Relaxed structures from a DFT study of Mg on Ta's site in Ta2O5 (C2/c)

They can include metastable forms and reference structures, such as a clean host or a free molecule. Learned potentials proposed many of the starting structures, and made any amorphous part.

A periodic cell (MgO120Ta47, charge +1), relaxed in r2SCAN:
168
Lattice="-12.8228 0 -0.0563 -3.7247 7.3006 -10.7666 -3.7247 -7.3006 -10.7666" pbc="T T T"
O -17.716 -0.41 -20.929
O -7.731 0.459 -20.53
Mg -18.671 1.061 -19.908
O -10.555 -0.344 -19.562
O -13.066 0.295 -19.038
O -15.933 -0.273 -18.679
O -12.075 -2.08 -18.193
O -18.435 0.318 -18.069
Ta -10.218 -1.191 -17.618
O -8.438 -0.476 -17.573
Ta -16.637 1.246 -17.591
Ta -13.079 1.279 -17.477
O -14.849 1.968 -17.518
Ta -6.66 -1.186 -17.407
O -17.646 -2.098 -16.863
O -11.243 0.357 -16.877
O -17.644 2.807 -16.859
O -13.769 -0.254 -16.404
O -7.342 -2.695 -16.287
O -7.321 2.152 -16.306
O -10.227 -2.152 -16.045
O -16.613 0.287 -16
O -10.223 2.713 -16.042
O -12.739 -2.748 -15.507
O -12.741 2.098 -15.507
O -6.324 -0.354 -15.43
Ta -10.884 1.197 -14.962
Ta -10.903 -3.656 -14.921
Ta -17.296 -1.225 -14.934
Ta -17.328 3.673 -14.932
O -9.127 -4.356 -14.818
O -15.514 -1.936 -14.826
Ta -13.753 -1.173 -14.834
O -9.111 0.497 -14.841
O -15.552 2.96 -14.839
Ta -13.767 3.635 -14.75
Ta -7.343 -3.663 -14.728
Ta -7.331 1.205 -14.735
O -11.909 -0.336 -14.196
O -11.918 4.517 -14.177
O -5.49 -2.785 -14.128
O -5.495 2.121 -14.123
O -14.415 0.298 -13.674
O -8.005 -2.154 -13.613
O -8.017 2.697 -13.606
O -14.419 5.147 -13.62
O -14.459 -4.634 -13.543
O -17.334 -5.147 -13.375
O -10.909 -2.669 -13.36
O -10.88 2.14 -13.359
O -17.233 4.696 -13.36
O -17.306 -0.281 -13.344
O -13.412 -2.016 -12.879
O -7.009 -4.521 -12.772
O -6.985 0.357 -12.775
O -13.403 2.773 -12.816
O -7.034 5.21 -12.767
Ta -11.539 3.607 -12.257
Ta -11.577 -6.089 -12.226
Ta -5.153 -3.64 -12.21
Ta -11.498 -1.151 -12.232
Ta -5.146 1.233 -12.195
O -16.193 1.937 -12.156
Ta -5.346 6.03 -12.215
Ta -8.053 -6.07 -12.085
O -9.822 -5.333 -12.149
Ta -14.295 -3.456 -12.128
O -16.16 -3.055 -12.064
O -9.749 -0.462 -12.106
Ta -14.422 1.223 -12.077
O -9.793 4.372 -12.143
Ta -7.967 -1.198 -12.045
Ta -8.052 3.604 -12.007
Ta -14.266 6.033 -11.993
O -6.157 -2.073 -11.463
O -12.574 0.353 -11.507
O -6.182 2.778 -11.456
O -12.557 5.189 -11.516
O -12.767 -4.605 -11.443
O -16.295 -6.469 -11.134
O -15.069 -0.309 -10.979
O -15.144 4.583 -10.978
O -8.675 -2.694 -10.932
O -8.712 2.135 -10.917
O -8.683 7.042 -10.942
O -11.532 -7.023 -10.652
O -11.643 -2.209 -10.738
O -11.564 2.692 -10.662
O -5.199 -4.567 -10.614
O -5.16 0.286 -10.612
O -5.201 5.138 -10.628
O -7.683 -5.216 -10.088
O -14.151 -2.874 -10.138
O -7.67 -0.346 -10.08
O -14.086 2.088 -10.133
O -7.686 4.509 -10.098
Ta -5.946 -6.04 -9.534
O -10.472 -4.357 -9.472
Ta -12.278 -3.714 -9.503
Ta -5.832 -1.22 -9.506
Ta -12.259 1.202 -9.541
Ta -5.851 3.612 -9.502
O -10.472 5.367 -9.479
Ta -12.281 6.112 -9.493
O -4.061 -1.935 -9.421
Ta -15.116 -1.241 -9.378
O -10.482 0.474 -9.446
O -4.063 2.935 -9.416
Ta -15.111 3.641 -9.385
Ta -8.725 6.061 -9.371
Ta -8.717 -3.624 -9.347
Ta -8.713 1.17 -9.328
O -6.847 -2.774 -8.777
O -13.27 -0.353 -8.828
O -6.863 2.08 -8.77
O -13.254 4.514 -8.804
O -13.188 -5.212 -8.733
O -2.958 -4.613 -8.278
O -9.373 -2.143 -8.242
O -2.953 0.275 -8.239
O -9.37 2.688 -8.231
O -2.926 5.153 -8.223
O -12.232 -2.672 -7.991
O -12.255 2.154 -7.969
O -5.821 -5.157 -7.942
O -5.84 -0.268 -7.927
O -5.841 4.591 -7.944
O -14.745 -2.095 -7.468
O -8.328 -4.494 -7.433
O -8.353 0.347 -7.399
O -14.763 2.785 -7.448
Ta -12.929 -1.191 -6.869
Ta -12.916 3.672 -6.856
Ta -6.478 -3.596 -6.834
O -4.71 -2.941 -6.752
O -11.15 -0.473 -6.762
Ta -6.509 1.238 -6.818
O -11.141 4.378 -6.767
Ta -2.925 -3.711 -6.747
Ta -9.387 -1.187 -6.652
Ta -2.96 1.251 -6.666
O -4.736 1.954 -6.746
Ta -9.364 3.679 -6.674
O -7.521 -2.076 -6.088
O -13.953 0.349 -6.133
O -7.531 2.786 -6.087
O -10.038 -2.693 -5.555
O -3.649 -0.272 -5.581
O -10.045 2.197 -5.519
O -12.921 -2.144 -5.296
O -12.923 2.692 -5.292
O -6.516 0.282 -5.245
O -2.603 -2.762 -4.656
O -9.031 -0.331 -4.721
O -2.621 2.085 -4.715
Ta -13.605 1.191 -4.186
O -5.42 -1.944 -4.067
Ta -7.187 -1.236 -4.148
O -11.829 0.488 -4.056
Ta -3.64 -1.238 -4.029
Ta -10.054 1.208 -3.966
O -1.817 -0.342 -3.394
O -8.213 2.12 -3.389
O -4.318 0.263 -2.873
O -7.196 -0.266 -2.568
O -9.692 0.34 -2.041
O -12.496 -0.347 -1.204
O -2.475 0.36 -0.729

A periodic cell (MgO120Ta47, charge -2, atomic moments summing to 0.8 μB), relaxed in r2SCAN:
168
Lattice="-12.8228 0 -0.0563 -3.7247 7.3006 -10.7666 -3.7247 -7.3006 -10.7666" pbc="T T T"
O -7.83 0.423 -20.193
O -10.594 -0.366 -19.535
O -13.106 0.27 -19.007
O -15.973 -0.286 -18.731
O -12.087 -2.094 -18.185
O -18.473 0.327 -18.126
Ta -16.687 1.231 -17.654
Ta -10.241 -1.179 -17.621
O -8.467 -0.494 -17.496
O -14.884 1.93 -17.518
Ta -6.676 -1.17 -17.437
Ta -13.114 1.258 -17.444
O -17.663 -2.096 -16.886
O -11.259 0.348 -16.867
O -17.667 2.791 -16.875
O -7.341 -2.701 -16.303
O -13.764 -0.273 -16.337
O -7.351 2.162 -16.296
O -10.252 -2.165 -16.049
O -16.65 0.273 -16.045
O -10.244 2.704 -16.035
O -12.753 -2.786 -15.508
O -6.347 -0.358 -15.45
O -12.759 2.092 -15.496
Ta -17.312 -1.219 -14.954
Ta -10.895 -3.664 -14.931
Ta -10.916 1.21 -14.929
Ta -17.341 3.638 -14.945
O -9.121 -4.368 -14.834
O -15.539 -1.941 -14.839
Ta -13.758 -1.231 -14.772
O -9.136 0.498 -14.827
O -15.556 2.937 -14.841
Ta -7.339 -3.657 -14.743
Ta -7.359 1.199 -14.738
Ta -13.789 3.656 -14.735
O -11.927 -0.346 -14.193
O -11.904 4.502 -14.188
O -5.506 -2.783 -14.149
O -5.511 2.08 -14.143
O -14.417 -4.555 -13.715
O -8.02 -2.163 -13.618
O -14.436 0.266 -13.645
O -8.017 2.699 -13.606
O -14.398 5.129 -13.611
O -17.318 -5.143 -13.376
O -10.903 -2.699 -13.362
O -17.32 -0.281 -13.362
O -17.328 4.597 -13.364
O -10.906 2.152 -13.346
O -7.005 -4.521 -12.785
O -13.404 -2.072 -12.828
O -7.006 0.346 -12.778
O -13.413 2.763 -12.81
O -7.013 5.218 -12.772
Ta -11.567 -6.104 -12.258
O -9.813 -5.351 -12.168
Ta -5.193 -3.653 -12.197
Ta -11.574 -1.203 -12.229
Ta -5.169 1.228 -12.203
O -16.212 1.932 -12.163
Ta -11.573 3.663 -12.229
Ta -5.165 6.103 -12.197
Ta -14.42 -3.624 -12.118
O -16.209 -2.982 -12.13
O -9.797 -0.482 -12.144
Ta -14.434 1.228 -12.073
O -9.794 4.368 -12.142
Ta -8.033 -6.065 -12.027
Ta -8.03 -1.199 -12.047
Ta -8.02 3.671 -12.04
Ta -14.44 6.141 -12.015
O -12.668 -4.572 -11.491
O -6.179 -2.088 -11.465
O -12.593 0.343 -11.492
O -6.183 2.775 -11.463
O -12.572 5.187 -11.519
O -15.009 -5.2 -11.058
O -15.1 -0.276 -10.957
O -15.12 4.572 -10.975
O -8.697 -2.689 -10.935
O -8.693 2.158 -10.929
O -8.701 7.03 -10.935
O -11.54 -7.031 -10.677
O -11.585 -2.193 -10.697
O -11.572 2.692 -10.659
O -5.174 -4.606 -10.635
O -5.173 0.268 -10.631
O -5.172 5.125 -10.635
O -14.016 6.875 -10.195
O -7.726 -5.198 -10.132
O -14.085 -2.775 -10.138
O -7.677 -0.348 -10.099
O -14.089 2.081 -10.127
O -7.684 4.517 -10.096
Ta -12.305 6.091 -9.557
Ta -5.738 -6.172 -9.522
O -10.488 -4.364 -9.477
Ta -12.293 -3.704 -9.517
Ta -5.842 -1.244 -9.517
O -10.474 0.483 -9.455
Ta -12.25 1.198 -9.545
Ta -5.845 3.634 -9.514
O -10.482 5.366 -9.479
Ta -8.706 -3.695 -9.378
O -4.062 -1.937 -9.43
Ta -15.102 -1.251 -9.386
Ta -8.699 1.192 -9.361
O -4.068 2.921 -9.423
Ta -15.114 3.633 -9.395
Ta -8.729 6.067 -9.356
Mg -15.078 -6.165 -9.282
O -6.86 -2.779 -8.79
O -13.267 -0.342 -8.812
O -6.858 2.081 -8.783
O -13.268 4.503 -8.808
O -13.197 -5.199 -8.75
O -9.371 -2.161 -8.255
O -9.368 2.7 -8.255
O -2.974 -4.557 -8.241
O -2.954 0.268 -8.222
O -2.949 5.129 -8.223
O -12.239 -2.685 -7.981
O -5.84 -0.271 -7.951
O -12.25 2.157 -7.973
O -5.845 -5.145 -7.941
O -5.841 4.589 -7.944
O -14.749 -2.073 -7.451
O -8.377 -4.515 -7.429
O -8.349 0.344 -7.418
O -14.763 2.772 -7.441
Ta -6.475 -3.666 -6.87
Ta -12.919 -1.202 -6.861
Ta -12.929 3.671 -6.867
O -11.142 -0.493 -6.767
Ta -6.512 1.23 -6.836
O -11.148 4.369 -6.77
Ta -2.949 -3.671 -6.717
O -4.739 -2.917 -6.738
Ta -9.364 -1.217 -6.684
Ta -2.957 1.228 -6.651
O -4.734 1.937 -6.745
Ta -9.373 3.665 -6.683
O -7.53 -2.094 -6.102
O -13.938 0.348 -6.124
O -7.525 2.777 -6.106
O -10.048 -2.7 -5.555
O -10.029 2.146 -5.589
O -3.624 -0.268 -5.534
O -12.921 -2.157 -5.287
O -6.506 0.264 -5.269
O -12.924 2.7 -5.296
O -2.605 -2.764 -4.655
O -9.016 -0.348 -4.736
O -2.608 2.085 -4.704
Ta -7.184 -1.267 -4.18
Ta -13.592 1.196 -4.18
O -5.404 -1.946 -4.057
O -11.814 0.496 -4.091
Ta -3.625 -1.241 -3.964
Ta -10.035 1.199 -4.003
O -1.784 -0.344 -3.378
O -8.192 2.089 -3.428
O -4.29 0.267 -2.837
O -7.19 -0.287 -2.599
O -9.697 0.353 -2.076
O -12.492 -0.493 -1.421
O -2.465 0.344 -0.698

A periodic cell (MgO120Ta47, atomic moments summing to 0.9 μB), relaxed in r2SCAN:
168
Lattice="-12.8228 0 -0.0563 -3.7247 7.3006 -10.7666 -3.7247 -7.3006 -10.7666" pbc="T T T"
O -7.73 0.696 -20.468
Mg -18.581 1.098 -19.9
O -10.553 -0.344 -19.556
O -13.059 0.291 -19.03
O -15.958 -0.283 -18.714
O -12.077 -2.075 -18.189
O -18.431 0.316 -18.069
Ta -10.219 -1.188 -17.607
O -8.439 -0.476 -17.562
Ta -16.618 1.224 -17.591
Ta -13.067 1.278 -17.467
O -14.84 1.958 -17.514
Ta -6.658 -1.181 -17.408
O -17.65 -2.1 -16.859
O -11.242 0.359 -16.876
O -17.644 2.783 -16.873
O -13.773 -0.258 -16.396
O -7.345 -2.695 -16.288
O -7.334 2.148 -16.309
O -10.231 -2.149 -16.035
O -16.603 0.273 -15.996
O -10.227 2.723 -16.036
O -12.744 -2.746 -15.498
O -12.737 2.093 -15.507
O -6.325 -0.359 -15.43
Ta -10.91 -3.654 -14.915
Ta -17.304 -1.227 -14.926
Ta -10.895 1.22 -14.933
Ta -17.328 3.639 -14.94
O -9.136 -4.354 -14.815
O -15.521 -1.94 -14.816
Ta -13.76 -1.172 -14.824
O -9.121 0.497 -14.835
O -15.542 2.94 -14.847
Ta -7.352 -3.659 -14.727
Ta -7.343 1.205 -14.737
Ta -13.771 3.646 -14.743
O -11.918 -0.334 -14.188
O -11.898 4.514 -14.184
O -5.503 -2.786 -14.125
O -5.497 2.079 -14.141
O -14.421 0.293 -13.663
O -8.014 -2.147 -13.612
O -8.01 2.703 -13.612
O -14.388 5.12 -13.619
O -14.465 -4.629 -13.541
O -17.344 -5.151 -13.352
O -10.914 -2.669 -13.353
O -17.342 4.589 -13.359
O -17.311 -0.288 -13.336
O -10.89 2.156 -13.349
O -13.424 -2.024 -12.865
O -7.029 -4.52 -12.774
O -6.992 0.364 -12.772
O -13.4 2.765 -12.812
O -7.021 5.225 -12.781
Ta -11.594 -6.098 -12.223
O -9.835 -5.343 -12.153
Ta -5.177 -3.633 -12.201
Ta -11.506 -1.145 -12.233
Ta -5.152 1.244 -12.197
O -16.194 1.936 -12.155
Ta -11.564 3.662 -12.224
Ta -5.193 6.101 -12.207
Ta -8.064 -6.082 -12.094
Ta -14.313 -3.465 -12.115
O -9.76 -0.451 -12.107
Ta -14.419 1.232 -12.071
O -9.789 4.374 -12.141
O -16.178 -3.065 -12.045
Ta -7.976 -1.185 -12.046
Ta -8.021 3.668 -12.042
Ta -14.43 6.096 -12.017
O -6.166 -2.047 -11.472
O -12.577 0.353 -11.5
O -6.172 2.791 -11.459
O -12.565 5.185 -11.505
O -12.774 -4.601 -11.436
O -15.07 -0.306 -10.971
O -15.111 4.556 -10.965
O -8.683 -2.68 -10.931
O -8.689 2.168 -10.92
O -8.693 7.039 -10.939
O -16.124 -5.943 -10.713
O -11.641 -2.197 -10.733
O -11.567 2.692 -10.653
O -11.539 -7.021 -10.646
O -5.319 -4.506 -10.593
O -5.163 0.294 -10.614
O -5.175 5.164 -10.617
O -14.011 6.871 -10.178
O -7.749 -5.213 -10.077
O -14.152 -2.866 -10.128
O -7.671 -0.334 -10.083
O -14.087 2.076 -10.121
O -7.681 4.525 -10.098
Ta -6.037 -6.015 -9.531
O -10.478 -4.343 -9.469
Ta -12.28 -3.696 -9.5
Ta -5.837 -1.21 -9.507
Ta -12.248 1.205 -9.534
Ta -5.841 3.642 -9.516
O -10.479 5.358 -9.482
Ta -12.306 6.084 -9.538
O -4.064 -1.924 -9.417
Ta -15.115 -1.231 -9.368
O -10.471 0.488 -9.446
Ta -8.699 1.205 -9.35
O -4.067 2.933 -9.409
Ta -15.11 3.631 -9.375
Ta -8.74 6.053 -9.369
Ta -8.737 -3.59 -9.333
O -6.859 -2.758 -8.774
O -13.268 -0.35 -8.819
O -6.859 2.099 -8.767
O -13.26 4.5 -8.791
O -13.152 -5.205 -8.721
O -2.925 -4.594 -8.255
O -9.388 -2.117 -8.239
O -2.957 0.279 -8.227
O -9.373 2.704 -8.23
O -2.929 5.154 -8.223
O -12.232 -2.665 -7.983
O -12.251 2.151 -7.956
O -5.856 -5.145 -7.932
O -5.841 -0.258 -7.93
O -5.842 4.601 -7.942
O -14.745 -2.083 -7.457
O -8.345 -4.479 -7.427
O -8.354 0.361 -7.396
O -14.765 2.777 -7.43
Ta -12.934 -1.189 -6.852
Ta -6.481 -3.586 -6.826
O -4.715 -2.935 -6.752
O -11.154 -0.465 -6.752
Ta -6.515 1.247 -6.82
Ta -12.922 3.668 -6.849
O -11.147 4.38 -6.758
Ta -2.921 -3.7 -6.729
O -4.737 1.952 -6.729
Ta -9.369 3.685 -6.67
Ta -9.389 -1.165 -6.641
Ta -2.966 1.238 -6.644
O -7.524 -2.063 -6.088
O -13.947 0.354 -6.121
O -7.533 2.795 -6.082
O -10.032 -2.685 -5.554
O -3.628 -0.277 -5.55
O -10.043 2.202 -5.517
O -12.922 -2.152 -5.285
O -12.928 2.701 -5.275
O -6.521 0.285 -5.248
O -2.602 -2.779 -4.672
O -9.032 -0.324 -4.715
O -2.622 2.088 -4.699
Ta -13.604 1.201 -4.168
O -5.413 -1.943 -4.063
Ta -7.181 -1.239 -4.145
O -11.826 0.501 -4.078
Ta -3.62 -1.265 -3.993
Ta -10.056 1.212 -3.961
O -1.807 -0.346 -3.389
O -8.219 2.124 -3.387
O -4.327 0.266 -2.881
O -7.197 -0.267 -2.566
O -9.7 0.341 -2.042
O -12.49 -0.549 -1.45
O -2.478 0.371 -0.72

A periodic cell (MgO50Ta19, charge +1), relaxed in r2SCAN:
70
Lattice="6.4114 -7.3006 0.0282 -7.7548 -2.4335 5.341 -5.068 -7.3006 -5.3974" pbc="T T T"
Ta -0.781 -13.443 -4.153
O -5.642 -7.007 -4.077
Ta -3.577 -10.904 -4.011
Mg -3.797 -6.831 -3.87
O -1.771 -10.098 -3.404
O -1.894 -14.922 -3.326
O -4.265 -9.375 -2.903
O -7.172 -9.97 -2.57
O -0.842 -7.541 -2.61
O -0.766 -12.438 -2.543
O -3.28 -11.788 -2.006
O 3.113 -9.469 -2.021
O -3.333 -6.956 -1.929
Ta -1.365 -10.914 -1.529
Ta -7.857 -8.443 -1.464
O 0.43 -10.25 -1.444
Ta -1.556 -6.142 -1.419
O 0.238 -5.374 -1.414
O -6.078 -12.677 -1.309
O -6.08 -7.789 -1.341
Ta -4.266 -13.204 -1.165
Ta -4.316 -8.54 -1.24
Ta 2.016 -6.013 -1.234
Ta 2.177 -10.768 -0.9
O -8.84 -11.862 -0.793
O -2.468 -14.211 -0.661
O -2.437 -9.399 -0.711
O 3.876 -6.979 -0.676
O -2.507 -4.509 -0.693
O -4.977 -10.03 -0.155
O -4.958 -5.161 -0.241
O 1.398 -2.756 -0.227
O 1.374 -7.517 -0.071
O -7.863 -14.356 0.109
O -1.362 -11.807 0.126
O -7.816 -9.442 0.098
O -1.509 -2.221 0.12
O -4.932 -14.772 0.242
O -1.447 -7.028 0.163
O -10.271 -10.268 0.511
O -3.882 -12.411 0.661
O -3.957 -7.675 0.682
O 2.381 -5.186 0.656
O -4.03 -2.728 0.742
Ta -8.521 -10.929 1.143
Ta -2.141 -8.587 1.248
Ta -8.42 -5.935 1.185
O -6.743 -11.726 1.284
O -6.736 -6.804 1.3
Ta -2.004 -3.702 1.32
O -0.359 -9.259 1.361
Ta -4.95 -6.096 1.388
O -0.281 -4.393 1.425
Ta -5.038 -10.942 1.467
O -4.724 -14.553 1.617
Ta 1.329 -8.365 1.569
O -9.632 -7.49 1.941
O -3.155 -10.078 2.043
O -3.099 -5.221 1.952
O -5.602 -4.598 2.457
O -5.704 -9.489 2.557
O 0.639 -7.043 2.739
O -2.114 -7.591 2.807
O -8.482 -5.062 2.798
O -4.649 -6.971 3.325
O -4.631 -2.077 3.361
Ta -2.781 -6.119 3.932
Ta -2.758 -10.89 3.969
O -0.992 -10.206 4.075
Ta -5.615 -3.635 4.064

A periodic cell (MgO50Ta19, charge +1), relaxed in HSE06:
70
Lattice="6.4114 -7.3006 0.0282 -7.7548 -2.4335 5.341 -5.068 -7.3006 -5.3974" pbc="T T T"
O 1.068 -14.106 -4.41
Ta -0.885 -13.314 -4.145
Ta -3.656 -10.839 -3.999
Mg -3.452 -6.211 -3.721
O -1.764 -14.893 -3.359
O -1.759 -10.051 -3.38
O -4.251 -9.389 -2.865
O 2.108 -11.907 -2.837
O -0.746 -12.418 -2.572
O -7.173 -9.97 -2.561
O -0.742 -7.539 -2.516
O -3.262 -11.749 -2.105
O 3.141 -9.398 -1.997
O -3.228 -6.967 -1.884
Ta -7.811 -8.491 -1.461
Ta -1.354 -10.864 -1.444
O -6.05 -7.753 -1.418
Ta -1.427 -6.054 -1.392
Ta -4.107 -13.193 -1.334
O -5.976 -12.825 -1.264
Ta 2.137 -11.058 -1.299
O 0.384 -10.22 -1.31
Ta -4.275 -8.443 -1.259
Ta 2.107 -6.06 -1.275
O 0.357 -5.352 -1.299
O -8.81 -11.816 -0.768
O -2.424 -9.375 -0.688
O 3.941 -6.939 -0.686
O -2.445 -4.497 -0.661
O -2.594 -14.312 -0.621
O -6.144 -16.207 -0.332
O -4.933 -10.012 -0.196
O 1.419 -2.675 -0.2
O 1.474 -7.524 -0.084
O -4.942 -5.153 -0.137
O -1.511 -11.93 0.033
O -7.879 -14.292 0.106
O -7.79 -9.422 0.098
O -1.473 -2.146 0.119
O -1.432 -7.01 0.182
O -10.24 -10.123 0.587
O -3.999 -12.575 0.668
O -3.964 -7.649 0.689
O 2.471 -5.17 0.702
O -3.936 -2.744 0.729
Ta -2.109 -8.544 1.23
O -6.745 -11.63 1.269
Ta -8.546 -10.891 1.255
O -6.742 -6.746 1.316
Ta -8.531 -6.087 1.284
Ta -2.142 -3.639 1.269
Ta -5.004 -10.951 1.361
O -0.332 -9.221 1.366
Ta 1.445 -8.532 1.445
Ta -4.97 -6.087 1.446
O -0.331 -4.284 1.368
O -3.142 -10.063 1.978
O -3.09 -5.2 2.018
O -9.442 -7.564 2.064
O -5.647 -9.485 2.527
O -5.598 -4.562 2.544
O 0.805 -7.063 2.666
O -2.111 -7.588 2.816
O -8.419 -4.987 2.775
O -4.613 -6.957 3.352
O -4.591 -2.06 3.358
Ta -2.955 -10.985 3.912
Ta -2.7 -6.114 3.907
Ta -5.428 -3.652 4.143
O -1.003 -10.066 4.251

A periodic cell (MgO50Ta19, net moment 1 μB), relaxed in HSE06:
70
Lattice="6.4114 -7.3006 0.0282 -7.7548 -2.4335 5.341 -5.068 -7.3006 -5.3974" pbc="T T T"
O 1.065 -13.871 -4.293
Ta -0.98 -13.287 -4.138
Ta -3.668 -10.827 -3.983
Mg -3.354 -6.198 -3.7
O -1.764 -14.905 -3.363
O -1.773 -10.074 -3.371
O -4.271 -9.38 -2.86
O 2.161 -11.892 -2.823
O -0.786 -12.424 -2.551
O -7.172 -9.982 -2.57
O -0.764 -7.575 -2.553
O -3.292 -11.755 -2.088
O 3.157 -9.384 -2.02
O -3.226 -6.983 -1.868
Ta -7.825 -8.519 -1.471
Ta -1.355 -10.86 -1.424
O -6.059 -7.777 -1.403
Ta -1.407 -6.088 -1.402
Ta -4.142 -13.211 -1.339
O -6.002 -12.843 -1.263
Ta 2.187 -11 -1.317
O 0.388 -10.236 -1.313
Ta 2.126 -6.083 -1.302
O 0.369 -5.381 -1.314
Ta -4.278 -8.455 -1.232
O -8.812 -11.814 -0.77
O -2.605 -14.33 -0.652
O -2.423 -9.382 -0.69
O 3.955 -6.935 -0.677
O -2.416 -4.506 -0.67
O -4.91 -10.028 -0.166
O 1.454 -2.708 -0.195
O 1.485 -7.542 -0.103
O -4.914 -5.134 -0.148
O -1.512 -11.936 0.045
O -5.985 -15.675 0.115
O -7.998 -14.251 0.128
O -7.802 -9.432 0.098
O -1.444 -2.135 0.118
O -1.415 -7.022 0.181
O -4.01 -12.616 0.644
O -10.262 -10.157 0.557
O -3.947 -7.656 0.692
O 2.398 -5.19 0.716
O -3.926 -2.745 0.721
Ta -8.561 -10.934 1.2
Ta -2.134 -3.638 1.242
O -6.742 -11.643 1.266
O -0.328 -9.223 1.332
Ta -2.119 -8.524 1.264
O -6.727 -6.763 1.286
Ta -8.528 -6.132 1.251
Ta -4.986 -10.998 1.394
Ta 1.435 -8.543 1.431
Ta -4.964 -6.057 1.426
O -0.335 -4.299 1.374
O -3.13 -10.076 1.979
O -9.403 -7.626 2.048
O -3.07 -5.205 2.002
O -5.649 -9.491 2.504
O -5.567 -4.592 2.534
O 0.802 -7.065 2.639
O -2.121 -7.589 2.834
O -8.522 -5.102 2.755
O -4.613 -6.97 3.346
O -4.601 -2.067 3.339
Ta -2.793 -10.926 3.91
Ta -2.764 -6.068 3.935
O -0.99 -10.288 3.966
Ta -5.604 -3.586 4.11

A periodic cell (MgO50Ta19, charge -1), relaxed in HSE06:
70
Lattice="6.4114 -7.3006 0.0282 -7.7548 -2.4335 5.341 -5.068 -7.3006 -5.3974" pbc="T T T"
Ta -0.7 -13.456 -4.155
O -5.505 -6.883 -4.04
Mg -3.656 -6.314 -3.994
Ta -3.616 -10.987 -3.944
O -1.81 -14.957 -3.361
O -1.756 -10.053 -3.381
O 2.833 -11.84 -2.858
O -4.286 -9.471 -2.832
O -0.829 -7.433 -2.676
O -0.744 -12.464 -2.558
O -7.191 -9.981 -2.586
O -3.202 -11.791 -2.053
O 3.132 -9.351 -1.97
O -3.274 -7.002 -1.917
Ta -1.47 -10.977 -1.563
O 0.442 -10.382 -1.494
Ta -7.844 -8.467 -1.488
O -6.123 -12.654 -1.386
O -6.076 -7.811 -1.356
Ta -1.534 -6.133 -1.379
O 0.275 -5.405 -1.377
Ta -4.287 -8.507 -1.279
Ta 2.045 -6.04 -1.22
Ta -4.419 -13.513 -1.134
Ta 2.197 -10.896 -1.129
O -8.844 -11.851 -0.757
O -2.423 -9.398 -0.697
O 3.937 -6.961 -0.665
O -2.447 -14.258 -0.621
O -2.42 -4.544 -0.588
O -5.013 -14.905 -0.245
O -4.928 -5.175 -0.191
O -4.945 -9.984 -0.121
O 1.445 -7.578 -0.132
O 1.453 -2.72 -0.121
O -7.884 -14.338 0.097
O -7.82 -9.458 0.055
O -1.465 -2.19 0.132
O -1.403 -11.801 0.151
O -1.425 -7.053 0.168
O -10.287 -10.178 0.523
O -3.956 -12.462 0.626
O 2.392 -5.199 0.646
O -3.96 -2.788 0.605
O -3.954 -7.655 0.695
Ta -8.567 -10.913 1.14
Ta -8.508 -5.906 1.139
O -6.756 -11.644 1.292
O -0.341 -9.229 1.343
Ta -2.139 -8.586 1.252
O -6.797 -6.761 1.304
Ta -2.083 -3.693 1.289
Ta -5.025 -10.929 1.44
Ta -4.994 -6.104 1.412
O -0.327 -4.368 1.374
Ta 1.398 -8.445 1.499
O -3.129 -10.084 2.016
O -3.134 -5.214 1.986
O -9.948 -7.368 2.184
O -5.65 -9.458 2.546
O 0.771 -6.995 2.533
O -5.607 -4.626 2.524
O -2.136 -7.585 2.794
O -8.54 -5.092 2.776
O -4.657 -6.976 3.328
O -4.628 -2.1 3.316
Ta -2.795 -6.097 3.924
Ta -2.797 -10.924 3.969
O -1.009 -10.262 4.019
Ta -5.648 -3.636 4.118

A periodic cell (MgO50Ta19, charge -3), relaxed in HSE06:
70
Lattice="6.4114 -7.3006 0.0282 -7.7548 -2.4335 5.341 -5.068 -7.3006 -5.3974" pbc="T T T"
Ta -0.662 -13.457 -4.137
O -5.457 -6.864 -4.044
Ta -3.634 -11.014 -3.926
Mg -3.604 -6.123 -3.907
O -1.781 -14.954 -3.367
O -1.787 -10.071 -3.395
O 2.106 -11.862 -2.797
O -4.292 -9.465 -2.827
O -0.763 -12.442 -2.567
O -7.174 -9.991 -2.599
O -0.774 -7.567 -2.569
O -3.268 -11.802 -2.056
O 3.134 -9.374 -2.002
O -3.262 -6.973 -1.948
Ta -1.465 -11.005 -1.47
Ta -7.845 -8.498 -1.472
Ta -1.5 -6.065 -1.479
O -6.096 -12.656 -1.385
O 0.306 -10.253 -1.356
O -6.072 -7.819 -1.353
Ta 2.087 -10.948 -1.301
Ta -4.273 -8.477 -1.295
O 0.323 -5.41 -1.34
Ta -4.376 -13.519 -1.177
Ta 2.093 -6.055 -1.223
O -2.417 -14.254 -0.682
O -8.839 -11.85 -0.745
O -2.459 -9.391 -0.69
O 3.959 -6.957 -0.666
O -2.461 -4.516 -0.687
O -4.969 -14.901 -0.25
O -4.943 -9.974 -0.131
O 1.472 -7.587 -0.134
O -4.958 -5.114 -0.127
O 1.45 -2.702 -0.096
O -7.866 -14.342 0.083
O -1.455 -11.894 0.124
O -7.83 -9.464 0.078
O -1.45 -7.023 0.113
O -1.461 -2.168 0.095
O -10.281 -10.151 0.572
O -3.957 -12.502 0.665
O -3.961 -7.623 0.684
O 2.402 -5.199 0.651
O -3.944 -2.755 0.707
Ta -8.583 -10.946 1.206
Ta -2.116 -8.519 1.211
Ta -8.549 -6.116 1.229
Ta -2.15 -3.648 1.236
O -6.748 -11.625 1.279
O -0.337 -9.198 1.344
O -6.748 -6.76 1.322
O -0.36 -4.327 1.325
Ta -4.995 -10.953 1.407
Ta -4.981 -6.063 1.434
Ta 1.447 -8.504 1.461
O -3.122 -10.056 1.993
O -9.456 -7.602 2.011
O -3.115 -5.204 1.988
O 0.802 -7.012 2.526
O -5.625 -9.472 2.551
O -5.597 -4.614 2.585
O -2.127 -7.557 2.78
O -8.526 -5.099 2.763
O -4.629 -6.975 3.345
O -4.615 -2.093 3.351
Ta -2.796 -10.931 3.913
Ta -2.775 -6.074 3.932
O -1.013 -10.253 4.01
Ta -5.655 -3.615 4.176
